Relaxed structures: CaCoRuGe2

The Co and Ru atoms of CaCoRuGe2 were arranged in different patterns on the sites that they share. All patterns used one cell of 15 atoms with 6 of these sites, and the atoms and the lattice relaxed.

CaCoRuGe2 (F222), I-4m2 order, relaxed in r2SCAN (VASP):
{"group": "F222", "cell": {"a": 5.787, "b": 5.79, "c": 10.213}, "sites": [["Ca", "4a", 0, 0, 0], ["Co", "4c", 0.25, 0.25, 0.25], ["Ge", "8g", 0, 0, 0.3682], ["Ru", "4d", 0.25, 0.25, 0.75]]}

CaCoRuGe2 (F222), I-4m2 order, relaxed in PBEsol (GPAW):
{"group": "F222", "cell": {"a": 5.753, "b": 5.755, "c": 10.173}, "sites": [["Ca", "4a", 0, 0, 0], ["Co", "4c", 0.25, 0.25, 0.25], ["Ge", "8g", 0, 0, 0.3698], ["Ru", "4d", 0.25, 0.25, 0.75]]}

CaCoRuGe2 (F222), F222 order, relaxed in PBEsol (GPAW):
{"group": "F222", "cell": {"a": 5.748, "b": 10.118, "c": 17.347}, "sites": [["Ca", "4a", 0, 0, 0], ["Ca", "8g", 0, 0, 0.3327], ["Co", "4d", 0.25, 0.25, 0.75], ["Co", "8h", 0.25, 0.25, 0.5828], ["Ge", "8f", 0, 0.1298, 0.5], ["Ge", "16k", 0.0121, 0.1317, 0.8335], ["Ru", "4c", 0.25, 0.25, 0.25], ["Ru", "8h", 0.25, 0.25, 0.083]]}

CaCoRuGe2 (C2), relaxed in PBEsol (GPAW):
{"group": "C2", "cell": {"a": 5.773, "b": 17.265, "c": 5.824, "beta": 119.65}, "sites": [["Ca", "2a", 0, 0.3334, 0], ["Ca", "2a", 0, 0.6666, 0], ["Ca", "2a", 0, 0.9999, 0], ["Co", "2b", 0, 0.249, 0.5], ["Co", "2b", 0, 0.5861, 0.5], ["Co", "2b", 0, 0.7487, 0.5], ["Ge", "4c", 0.1247, 0.5024, 0.2606], ["Ge", "4c", 0.1307, 0.8284, 0.2621], ["Ge", "4c", 0.1383, 0.1692, 0.2637], ["Ru", "2b", 0, 0.0861, 0.5], ["Ru", "2b", 0, 0.4148, 0.5], ["Ru", "2b", 0, 0.9154, 0.5]]}
